Relaxed structures: amorphous CaTiO3 on 4H-SiC

The learned potential PET-MAD made the insulator by melting and quenching. DFT then relaxed each cell, the stacks only partly.

A periodic stack with two interfaces, and hydrogen caps where the channel is cut (C120Ca20H24O72Si120Ti20), relaxed in r2SCAN:
376
Lattice="9.2284 5.328 0 -9.2284 5.328 0 0 0 46.2688" pbc="T T T"
Si -4.611 2.682 0.015
Si -6.142 5.345 -0.004
Si 6.178 5.28 -0.003
Si -4.592 7.983 0.034
Si 1.571 7.991 0.006
Si -3.086 5.295 0.064
Si -1.514 7.971 0.056
C 0.019 1.808 0.597
C -1.53 4.433 0.612
C 4.607 4.449 0.576
C -7.684 4.454 0.589
C 1.562 4.475 0.601
C -6.129 7.109 0.618
C -3.064 7.093 0.641
C 0.026 7.098 0.606
C 3.097 7.127 0.638
C 6.151 7.078 0.573
C -1.512 9.766 0.619
C -4.627 4.436 0.664
Si 0.003 1.785 2.492
Si -7.689 4.443 2.499
Si -4.62 4.436 2.533
Si -1.531 4.435 2.499
Si 1.541 4.449 2.49
Si 4.608 4.443 2.5
Si -6.148 7.103 2.514
Si -3.074 7.099 2.529
Si 0.006 7.099 2.504
Si 3.079 7.106 2.52
Si 6.152 7.096 2.498
Si -1.531 9.77 2.514
C -1.538 0.888 3.142
C 1.538 0.888 3.142
C -6.152 3.552 3.142
C -3.076 3.552 3.142
C 0 3.552 3.142
C 3.076 3.552 3.142
C 6.152 3.552 3.142
C -4.614 6.216 3.142
C -1.538 6.216 3.142
C 1.538 6.216 3.142
C 4.614 6.216 3.142
C 0 8.88 3.142
Si -1.538 0.888 5.036
Si 1.538 0.888 5.036
Si -6.152 3.552 5.036
Si -3.076 3.552 5.036
Si 0 3.552 5.036
Si 3.076 3.552 5.036
Si 6.152 3.552 5.036
Si -4.614 6.216 5.036
Si -1.538 6.216 5.036
Si 1.538 6.216 5.036
Si 4.614 6.216 5.036
Si 0 8.88 5.036
C -3.076 1.776 5.666
C 0 1.776 5.666
C 3.076 1.776 5.666
C -7.69 4.44 5.666
C -4.614 4.44 5.666
C -1.538 4.44 5.666
C 1.538 4.44 5.666
C 4.614 4.44 5.666
C 7.69 4.44 5.666
C -3.076 7.104 5.666
C 0 7.104 5.666
C 3.076 7.104 5.666
Si -3.076 1.776 7.554
Si 0 1.776 7.554
Si 3.076 1.776 7.554
Si -7.69 4.44 7.554
Si -4.614 4.44 7.554
Si -1.538 4.44 7.554
Si 1.538 4.44 7.554
Si 4.614 4.44 7.554
Si 7.69 4.44 7.554
Si -3.076 7.104 7.554
Si 0 7.104 7.554
Si 3.076 7.104 7.554
C 0 0 8.178
C -4.614 2.664 8.178
C -1.538 2.664 8.178
C 1.538 2.664 8.178
C 4.614 2.664 8.178
C -6.152 5.328 8.178
C -3.076 5.328 8.178
C 0 5.328 8.178
C 3.076 5.328 8.178
C 6.152 5.328 8.178
C -1.538 7.992 8.178
C 1.538 7.992 8.178
Si 0 0 10.071
Si -4.614 2.664 10.071
Si -1.538 2.664 10.071
Si 1.538 2.664 10.071
Si 4.614 2.664 10.071
Si -6.152 5.328 10.071
Si -3.076 5.328 10.071
Si 0 5.328 10.071
Si 3.076 5.328 10.071
Si 6.152 5.328 10.071
Si -1.538 7.992 10.071
Si 1.538 7.992 10.071
C -3.076 1.776 10.702
C 0 1.776 10.702
C 3.076 1.776 10.702
C -7.69 4.44 10.702
C -4.614 4.44 10.702
C -1.538 4.44 10.702
C 1.538 4.44 10.702
C 4.614 4.44 10.702
C 7.69 4.44 10.702
C -3.076 7.104 10.702
C 0 7.104 10.702
C 3.076 7.104 10.702
H -3.076 1.776 11.772
H 0 1.776 11.772
H 3.076 1.776 11.772
H -7.69 4.44 11.772
H -4.614 4.44 11.772
H -1.538 4.44 11.772
H 1.538 4.44 11.772
H 4.614 4.44 11.772
H 7.69 4.44 11.772
H -3.076 7.104 11.772
H 0 7.104 11.772
H 3.076 7.104 11.772
H -3.076 1.776 15.632
H 0 1.776 15.632
H 3.076 1.776 15.632
H -7.69 4.44 15.632
H -4.614 4.44 15.632
H -1.538 4.44 15.632
H 1.538 4.44 15.632
H 4.614 4.44 15.632
H 7.69 4.44 15.632
H -3.076 7.104 15.632
H 0 7.104 15.632
H 3.076 7.104 15.632
C -3.076 1.776 16.702
C 0 1.776 16.702
C 3.076 1.776 16.702
C -7.69 4.44 16.702
C -4.614 4.44 16.702
C -1.538 4.44 16.702
C 1.538 4.44 16.702
C 4.614 4.44 16.702
C 7.69 4.44 16.702
C -3.076 7.104 16.702
C 0 7.104 16.702
C 3.076 7.104 16.702
Si 0 0 17.333
Si -4.614 2.664 17.333
Si -1.538 2.664 17.333
Si 1.538 2.664 17.333
Si 4.614 2.664 17.333
Si -6.152 5.328 17.333
Si -3.076 5.328 17.333
Si 0 5.328 17.333
Si 3.076 5.328 17.333
Si 6.152 5.328 17.333
Si -1.538 7.992 17.333
Si 1.538 7.992 17.333
C 0 0 19.227
C -4.614 2.664 19.227
C -1.538 2.664 19.227
C 1.538 2.664 19.227
C 4.614 2.664 19.227
C -6.152 5.328 19.227
C -3.076 5.328 19.227
C 0 5.328 19.227
C 3.076 5.328 19.227
C 6.152 5.328 19.227
C -1.538 7.992 19.227
C 1.538 7.992 19.227
Si -3.076 1.776 19.85
Si 0 1.776 19.85
Si 3.076 1.776 19.85
Si -7.69 4.44 19.85
Si -4.614 4.44 19.85
Si -1.538 4.44 19.85
Si 1.538 4.44 19.85
Si 4.614 4.44 19.85
Si 7.69 4.44 19.85
Si -3.076 7.104 19.85
Si 0 7.104 19.85
Si 3.076 7.104 19.85
C -3.076 1.776 21.738
C 0 1.776 21.738
C 3.076 1.776 21.738
C -7.69 4.44 21.738
C -4.614 4.44 21.738
C -1.538 4.44 21.738
C 1.538 4.44 21.738
C 4.614 4.44 21.738
C 7.69 4.44 21.738
C -3.076 7.104 21.738
C 0 7.104 21.738
C 3.076 7.104 21.738
Si -1.538 0.888 22.369
Si 1.538 0.888 22.369
Si -6.152 3.552 22.369
Si -3.076 3.552 22.369
Si 0 3.552 22.369
Si 3.076 3.552 22.369
Si 6.152 3.552 22.369
Si -4.614 6.216 22.369
Si -1.538 6.216 22.369
Si 1.538 6.216 22.369
Si 4.614 6.216 22.369
Si 0 8.88 22.369
C -1.538 0.888 24.262
C 1.538 0.888 24.262
C -6.152 3.552 24.262
C -3.076 3.552 24.262
C 0 3.552 24.262
C 3.076 3.552 24.262
C 6.152 3.552 24.262
C -4.614 6.216 24.262
C -1.538 6.216 24.262
C 1.538 6.216 24.262
C 4.614 6.216 24.262
C 0 8.88 24.262
Si 0 1.778 24.879
Si 3.074 1.779 24.896
Si -7.693 4.441 24.915
Si -4.625 4.437 24.908
Si -1.544 4.442 24.898
Si 1.535 4.435 24.904
Si 4.612 4.436 24.887
Si -3.075 7.099 24.904
Si 0.001 7.105 24.901
Si 3.072 7.103 24.902
Si 6.149 7.093 24.894
Si -1.533 9.764 24.887
C -0.014 1.787 26.76
C 3.062 1.785 26.808
C -4.655 4.429 26.809
C -1.565 4.441 26.791
C 1.522 4.424 26.81
C 4.6 4.419 26.767
C -7.712 4.456 26.824
C -3.079 7.089 26.815
C 0.001 7.104 26.789
C 3.063 7.094 26.777
C 6.144 7.066 26.793
C -1.53 9.754 26.774
Si -0.031 0.032 27.414
Si 1.509 2.646 27.421
Si -1.563 2.661 27.353
Si -6.185 5.348 27.441
Si -0.017 5.336 27.415
Si 3.069 5.324 27.408
Si 6.151 5.264 27.393
Si -4.621 7.982 27.401
Si -1.521 7.984 27.394
Si 4.6 7.958 27.415
Si -3.12 5.293 27.456
Si 1.543 7.987 27.473
O -1.52 2.627 29.015
O 6.135 5.001 29.025
O 3.109 5.283 29.027
O -0.024 5.359 29.035
O 4.662 7.893 29.035
O -0.127 0.223 29.057
O 1.448 2.531 29.122
O -3.215 5.215 29.084
O -6.214 5.532 29.106
O -4.568 7.934 29.099
O -1.557 8.031 29.089
O 1.55 8.037 29.075
Ti -3.091 8.572 30.039
Ti -0.441 1.866 30.219
Ca -4.921 4.237 30.336
Ca 1.547 4.487 30.293
Ca 4.651 6.13 30.27
Ca -1.624 5.598 30.422
Ti 2.754 1.605 30.523
Ca 0.562 9.283 30.45
O 1.248 0.906 31.327
O -0.199 3.351 31.319
O 3.026 3.145 31.393
O -2.785 7.329 31.357
O 5.702 4.453 31.534
O -1.563 1.033 31.555
O 2.494 8.895 31.816
O -5.473 5.947 31.901
Ti 6.351 5.748 32.726
O 4.921 6.786 32.7
Ca -4.462 7.921 32.77
Ti -6.955 4.927 32.868
Ca 0.083 1.928 33.13
O 0.521 10.08 33.314
O 6.023 4.332 34.148
O -1.849 1.22 34.287
O 2.065 1.435 34.339
O -6.103 3.975 34.586
Ca 3.767 6.986 34.632
Ca -0.906 9.669 34.902
O -4.227 7.433 35.277
O -2.223 4.189 35.545
O -0.039 2.683 35.647
Ca -4.2 5.163 35.578
Ti -2.086 2.427 35.703
Ti 5.29 3.793 35.733
O 0.609 8.166 35.779
O 3.758 4.871 35.878
Ti 1.422 1.675 35.957
Ti 2.017 9.413 36.092
O 5.273 7.484 36.187
O -8.665 5.375 36.511
O -2.254 9.239 36.718
O -6.12 5.639 36.755
O 2.348 2.754 37.235
O 1.388 5.433 37.308
O -1.043 6.716 37.349
O 2.522 8.208 37.306
Ti 0.829 7.191 37.408
O -1.862 2.129 37.541
Ca -0.771 4.385 37.462
Ti 3.025 4.596 37.643
O 4.775 3.312 37.814
O -3.658 6.2 37.933
Ti -5.407 6.931 37.862
Ti -2.479 7.736 37.86
Ti 5.431 7.223 38.107
O 4.043 5.975 38.449
Ca 8.416 5.259 38.55
O -4.437 3.191 39.089
O 0.715 7.677 39.166
O -1.946 8.421 39.402
O 0.189 1.965 39.462
O 2.671 4.02 39.505
O -1.718 4.198 39.602
O 6.513 6.335 39.555
O -5.933 6.552 39.553
Ti 1.906 2.447 40.065
Ti -1.53 2.479 40.083
Ca -3.795 5.115 40.053
Ca 4.927 4.702 40.235
Ca 2.861 7.592 40.201
Ti -0.408 8.142 40.761
O -0.072 9.813 40.911
O -1.611 2.354 41.819
O 1.791 2.579 41.767
O 3.63 6.101 41.9
O 1.17 7.406 41.92
O 5.235 3.816 42.202
O -3.79 5.22 42.235
O -1.595 7.838 42.15
O -5.758 3.354 42.406
Ti 2.687 7.14 43.131
Ca 3.096 3.804 43.233
Ca -1.643 5.717 43.241
Ca 6.025 6.937 43.292
Ca 0.148 1.989 43.379
Ca 0.166 8.958 43.415
Ti -4.745 4.536 43.606
Ti -3.063 8.727 43.632
O 0.004 0.089 44.6
O -1.64 2.588 44.59
O -4.632 2.779 44.599
O 1.722 2.765 44.644
O 6.224 5.055 44.561
O -0.023 5.307 44.574
O -6.037 5.361 44.598
O 3.1 5.622 44.55
O -4.455 8.043 44.615
O 1.68 7.956 44.626
O -3.249 5.202 44.702
O -1.582 7.948 44.659
Si 0.016 0.043 46.229
Si -1.54 2.666 46.21
Si 1.581 2.708 46.247
Si 0.012 5.314 46.178
Si 3.067 5.397 46.201

A periodic stack with two interfaces, and hydrogen caps where the channel is cut (C120Ca20H24O72Si120Ti20), relaxed in r2SCAN:
376
Lattice="9.2284 5.328 0 -9.2284 5.328 0 0 0 47.765" pbc="T T T"
Si -1.512 2.671 0.018
Si 1.562 2.664 0.04
Si 0.021 5.293 0.051
Si -1.543 7.992 0.366
C 0.014 1.766 0.62
C 1.567 4.443 0.639
C 4.613 4.411 0.595
C -4.578 4.465 0.593
C 7.695 4.452 0.603
C -6.151 7.084 0.623
C 0.015 7.094 0.602
C 3.1 7.115 0.556
C 6.17 7.089 0.559
C 1.532 9.753 0.575
C -1.515 4.429 0.655
C -3.068 7.093 0.658
Si 0.007 1.772 2.505
Si 3.073 1.774 2.504
Si -7.686 4.438 2.477
Si -4.607 4.441 2.482
Si -1.538 4.431 2.522
Si 1.547 4.436 2.514
Si 4.608 4.437 2.484
Si 7.69 4.45 2.535
Si 0.009 7.1 2.546
Si 3.085 7.111 2.467
Si 6.15 7.102 2.479
Si -3.083 7.098 2.553
C -1.538 0.888 3.142
C 1.538 0.888 3.142
C -6.152 3.552 3.142
C -3.076 3.552 3.142
C 0 3.552 3.142
C 3.076 3.552 3.142
C 6.152 3.552 3.142
C -4.614 6.216 3.142
C -1.538 6.216 3.142
C 1.538 6.216 3.142
C 4.614 6.216 3.142
C 0 8.88 3.142
Si -1.538 0.888 5.036
Si 1.538 0.888 5.036
Si -6.152 3.552 5.036
Si -3.076 3.552 5.036
Si 0 3.552 5.036
Si 3.076 3.552 5.036
Si 6.152 3.552 5.036
Si -4.614 6.216 5.036
Si -1.538 6.216 5.036
Si 1.538 6.216 5.036
Si 4.614 6.216 5.036
Si 0 8.88 5.036
C -3.076 1.776 5.666
C 0 1.776 5.666
C 3.076 1.776 5.666
C -7.69 4.44 5.666
C -4.614 4.44 5.666
C -1.538 4.44 5.666
C 1.538 4.44 5.666
C 4.614 4.44 5.666
C 7.69 4.44 5.666
C -3.076 7.104 5.666
C 0 7.104 5.666
C 3.076 7.104 5.666
Si -3.076 1.776 7.554
Si 0 1.776 7.554
Si 3.076 1.776 7.554
Si -7.69 4.44 7.554
Si -4.614 4.44 7.554
Si -1.538 4.44 7.554
Si 1.538 4.44 7.554
Si 4.614 4.44 7.554
Si 7.69 4.44 7.554
Si -3.076 7.104 7.554
Si 0 7.104 7.554
Si 3.076 7.104 7.554
C 0 0 8.178
C -4.614 2.664 8.178
C -1.538 2.664 8.178
C 1.538 2.664 8.178
C 4.614 2.664 8.178
C -6.152 5.328 8.178
C -3.076 5.328 8.178
C 0 5.328 8.178
C 3.076 5.328 8.178
C 6.152 5.328 8.178
C -1.538 7.992 8.178
C 1.538 7.992 8.178
Si 0 0 10.071
Si -4.614 2.664 10.071
Si -1.538 2.664 10.071
Si 1.538 2.664 10.071
Si 4.614 2.664 10.071
Si -6.152 5.328 10.071
Si -3.076 5.328 10.071
Si 0 5.328 10.071
Si 3.076 5.328 10.071
Si 6.152 5.328 10.071
Si -1.538 7.992 10.071
Si 1.538 7.992 10.071
C -3.076 1.776 10.702
C 0 1.776 10.702
C 3.076 1.776 10.702
C -7.69 4.44 10.702
C -4.614 4.44 10.702
C -1.538 4.44 10.702
C 1.538 4.44 10.702
C 4.614 4.44 10.702
C 7.69 4.44 10.702
C -3.076 7.104 10.702
C 0 7.104 10.702
C 3.076 7.104 10.702
H -3.076 1.776 11.772
H 0 1.776 11.772
H 3.076 1.776 11.772
H -7.69 4.44 11.772
H -4.614 4.44 11.772
H -1.538 4.44 11.772
H 1.538 4.44 11.772
H 4.614 4.44 11.772
H 7.69 4.44 11.772
H -3.076 7.104 11.772
H 0 7.104 11.772
H 3.076 7.104 11.772
H -3.076 1.776 15.632
H 0 1.776 15.632
H 3.076 1.776 15.632
H -7.69 4.44 15.632
H -4.614 4.44 15.632
H -1.538 4.44 15.632
H 1.538 4.44 15.632
H 4.614 4.44 15.632
H 7.69 4.44 15.632
H -3.076 7.104 15.632
H 0 7.104 15.632
H 3.076 7.104 15.632
C -3.076 1.776 16.702
C 0 1.776 16.702
C 3.076 1.776 16.702
C -7.69 4.44 16.702
C -4.614 4.44 16.702
C -1.538 4.44 16.702
C 1.538 4.44 16.702
C 4.614 4.44 16.702
C 7.69 4.44 16.702
C -3.076 7.104 16.702
C 0 7.104 16.702
C 3.076 7.104 16.702
Si 0 0 17.333
Si -4.614 2.664 17.333
Si -1.538 2.664 17.333
Si 1.538 2.664 17.333
Si 4.614 2.664 17.333
Si -6.152 5.328 17.333
Si -3.076 5.328 17.333
Si 0 5.328 17.333
Si 3.076 5.328 17.333
Si 6.152 5.328 17.333
Si -1.538 7.992 17.333
Si 1.538 7.992 17.333
C 0 0 19.227
C -4.614 2.664 19.227
C -1.538 2.664 19.227
C 1.538 2.664 19.227
C 4.614 2.664 19.227
C -6.152 5.328 19.227
C -3.076 5.328 19.227
C 0 5.328 19.227
C 3.076 5.328 19.227
C 6.152 5.328 19.227
C -1.538 7.992 19.227
C 1.538 7.992 19.227
Si -3.076 1.776 19.85
Si 0 1.776 19.85
Si 3.076 1.776 19.85
Si -7.69 4.44 19.85
Si -4.614 4.44 19.85
Si -1.538 4.44 19.85
Si 1.538 4.44 19.85
Si 4.614 4.44 19.85
Si 7.69 4.44 19.85
Si -3.076 7.104 19.85
Si 0 7.104 19.85
Si 3.076 7.104 19.85
C -3.076 1.776 21.738
C 0 1.776 21.738
C 3.076 1.776 21.738
C -7.69 4.44 21.738
C -4.614 4.44 21.738
C -1.538 4.44 21.738
C 1.538 4.44 21.738
C 4.614 4.44 21.738
C 7.69 4.44 21.738
C -3.076 7.104 21.738
C 0 7.104 21.738
C 3.076 7.104 21.738
Si -1.538 0.888 22.369
Si 1.538 0.888 22.369
Si -6.152 3.552 22.369
Si -3.076 3.552 22.369
Si 0 3.552 22.369
Si 3.076 3.552 22.369
Si 6.152 3.552 22.369
Si -4.614 6.216 22.369
Si -1.538 6.216 22.369
Si 1.538 6.216 22.369
Si 4.614 6.216 22.369
Si 0 8.88 22.369
C -1.538 0.888 24.262
C 1.538 0.888 24.262
C -6.152 3.552 24.262
C -3.076 3.552 24.262
C 0 3.552 24.262
C 3.076 3.552 24.262
C 6.152 3.552 24.262
C -4.614 6.216 24.262
C -1.538 6.216 24.262
C 1.538 6.216 24.262
C 4.614 6.216 24.262
C 0 8.88 24.262
Si -0.006 1.773 24.927
Si 3.07 1.781 24.885
Si -7.693 4.444 24.899
Si -4.612 4.436 24.883
Si -1.546 4.437 24.898
Si 1.533 4.432 24.889
Si 4.617 4.44 24.898
Si 7.681 4.449 24.907
Si -3.08 7.105 24.885
Si 0.002 7.109 24.873
Si 3.08 7.098 24.904
Si 6.154 7.102 24.918
C -3.086 1.782 26.807
C -0.024 1.773 26.836
C 3.058 1.789 26.766
C -4.621 4.438 26.757
C -1.563 4.45 26.807
C 1.508 4.426 26.785
C 4.605 4.436 26.783
C -7.701 4.455 26.804
C 7.653 4.456 26.802
C -3.089 7.107 26.787
C -0.002 7.125 26.771
C 3.075 7.083 26.817
Si -6.144 5.338 27.344
Si -0.019 5.335 27.332
Si -1.563 8.02 27.343
Si -4.613 2.673 27.444
Si 4.595 2.67 27.381
Si -3.11 5.332 27.408
Si 3.057 5.278 27.405
Si 1.564 8.014 27.374
Si 1.516 2.646 27.453
Si -1.567 2.665 27.487
Si 9.18 5.321 27.496
Si 6.114 5.352 27.5
O 3.04 5.083 29.038
O -6.025 5.428 28.992
O -0.033 5.484 29.02
O -1.472 7.963 29.027
O -4.62 2.721 29.058
O 1.567 2.67 29.107
O -1.602 2.809 29.108
O -3.271 5.4 29.07
O 5.995 5.364 29.119
O -4.666 7.902 29.051
O 1.501 7.987 29.058
O -0.094 10.565 29.098
Ti 0.028 7.185 29.734
Ti -4.699 6.232 30.083
Ti 3.057 3.61 30.384
Ca -0.058 3.695 30.384
Ca -7.725 5.647 30.44
Ca 4.204 6.373 30.377
Ca -3.189 3.563 30.535
Ca 6.701 3.997 30.7
O -6.057 7.147 31.103
O 1.755 4.304 31.376
O -3.304 7.022 31.36
O 4.387 4.319 31.478
O -4.946 4.802 31.453
O -0.372 7.196 31.486
O -1.587 4.556 32.022
O 2.758 7.328 31.978
Ti -1.864 6.333 32.205
O -7.483 4.617 32.509
Ti -5.903 3.547 32.55
O -1.159 9.874 32.606
O -4.05 2.589 32.741
Ca -4.999 7.104 33.055
Ca 2.632 5.229 33.187
Ti 0.258 9.826 33.617
O 2.399 2.979 33.806
O -2.373 6.471 33.92
Ca -1.49 4.232 34.435
Ti -4.106 2.374 34.534
O -5.75 3.512 34.496
O -2.258 1.993 34.726
O 0.311 8.436 34.764
O 0.359 0.671 34.867
O 1.15 5.602 34.937
O -5.957 6.114 34.966
Ti 1.865 2.167 35.222
O 4.15 6.327 35.195
Ca -1.573 7.721 35.592
O 0.296 3.171 35.733
O -3.573 3.99 35.736
Ti -1.305 0.864 35.778
Ca 2.086 7.536 35.844
O 7.131 4.646 35.935
Ti -5.216 4.856 36.042
O 3.067 3.039 36.451
Ti 0.625 4.889 36.495
O -1.081 5.585 36.532
Ca 3.991 4.978 37.082
O -6.178 3.876 37.297
O -1.481 1.673 37.49
O 1.902 5.78 37.54
O -4.785 6.062 37.47
O 1.547 1.353 37.84
Ca -2.292 4.075 37.752
Ti 3.234 2.096 38.123
O 0.013 3.768 38.477
Ti -0.023 1.969 38.563
O 3.463 3.652 38.975
Ti -5.658 4.582 39.046
O -3.996 4.009 39.293
Ca 1.573 4.909 39.751
O -5.843 6.358 39.886
O -0.331 1.196 40.169
O 2.575 8.996 40.239
O 5.999 5.665 40.754
O -1.045 4.487 41.133
O 3.093 6.206 41.053
O 1.495 3.165 41.386
Ca -3.189 3.704 41.352
Ti 3.037 2.092 41.505
Ti 7.663 6.005 41.491
Ti 4.52 5.199 41.727
Ti 2.817 7.959 41.804
O 4.278 3.38 41.995
O -1.822 2.291 42.342
Ti -0.167 3.48 42.294
O -5.005 3.312 42.691
O 8.063 4.964 42.802
O -6.213 6.371 42.863
O 1.637 7.651 43.072
O 4.703 5.795 43.356
O -0.01 4.731 43.659
O 0.163 2.254 43.885
Ca 0.068 6.863 44.598
Ca -7.681 5.999 44.683
Ca 7.453 6.251 44.675
Ca 3.294 7.15 44.803
Ca 4.535 4.069 44.865
Ca -4.436 4.847 44.901
Ti 0.085 3.538 45.223
O 1.444 7.864 46.043
O 1.488 2.72 46.13
O -4.497 2.843 46.054
O -1.367 2.773 46.106
O 6.122 5.182 46.069
O -6.182 5.28 46.101
O 3.115 5.303 46.061
O -2.813 5.44 46.118
O 9.118 5.38 46.062
O -4.558 7.737 46.139
O 0.074 5.225 46.175
Si -4.572 2.706 47.679
Si -9.219 5.328 47.676
Si -6.145 5.313 47.722
Si -3.002 5.337 47.708
Si 3.094 5.322 47.69
Si 6.123 5.292 47.685
Si -4.613 7.94 47.721
Si 1.554 7.99 47.661
